Relaxed point defects in Cu2CdGeS4 (Pmn21)

Each is one defect in a periodic cell, named by the atoms that it adds and removes. Nearby atoms may have rearranged, and its site needn't be the most stable one. Unless it was free, the lattice is the bulk crystal's, which may come from another functional.

One S vacancy (Cd8Cu16Ge8S31), relaxed in r2SCANh:
63
Lattice="7.6997 6.5358 -6.2901 0 -13.0715 0 -15.3994 -13.0715 0" pbc="T T T"
Ge 0 -2.114 -6.289
Cu -2.381 -12.282 -6.155
Cu -5.821 -5.366 -6.199
Cu 5.821 -5.366 -6.199
Cu 2.381 0.79 -6.155
S 0 -8.537 -4.324
S -7.7 -14.979 -4.102
S -7.7 -8.488 -4.093
S 0 -1.931 -4.066
S -9.782 -12.041 -4.014
S -5.618 -12.041 -4.014
S -2.076 -12.043 -3.975
S -2.103 -5.53 -4.009
S 2.103 -5.53 -4.009
S 2.076 1.028 -3.975
S -9.653 -18.473 -3.886
S -5.746 -5.401 -3.886
S -3.826 -15.351 -3.787
S -3.852 -8.8 -3.754
S 3.852 -8.8 -3.754
S 3.826 -2.28 -3.787
Cu -9.635 -20.684 -3.216
Cu -9.655 -14.201 -3.164
Cu -5.745 -14.201 -3.164
Ge -3.862 -10.956 -3.166
Cd -7.7 -10.846 -3.155
Cd 0 -10.737 -3.172
Cu -1.855 -7.719 -3.231
Cu 1.855 -7.719 -3.231
Cu -5.764 -7.612 -3.216
Ge -3.865 -4.43 -3.181
Ge 3.865 -4.43 -3.181
Cd 0 -4.318 -3.181
Ge 3.862 2.115 -3.166
Cu -1.93 -14.196 -3.102
Cu 1.93 -1.124 -3.102
Cd -7.7 -17.163 -2.646
S -9.46 -20.671 -0.902
S -13.64 -20.628 -0.912
S -11.578 -17.579 -0.938
S -9.444 -14.067 -0.899
S -5.955 -14.067 -0.899
S -11.563 -11.155 -0.933
S -3.836 -11.155 -0.933
S -5.94 -7.599 -0.902
S -1.759 -7.557 -0.912
S -3.822 -4.508 -0.938
S -13.633 -14.059 -0.817
S -1.766 -14.059 -0.817
S -7.7 -10.793 -0.608
S 0 -10.767 -0.643
S 0 -4.251 -0.635
Ge -7.7 -15.444 -0.358
Cd -11.583 -21.864 -0.041
Cu -13.477 -18.486 -0.016
Cd -11.497 -15.206 -0.012
Cd -3.902 -15.206 -0.012
Cu -9.608 -11.954 -0.006
Cu -5.791 -11.954 -0.006
Cd -3.816 -8.792 -0.041
Ge 0 -8.622 -0.027
Cu -1.922 -5.415 -0.016
Ge 0 -2.101 -0.027
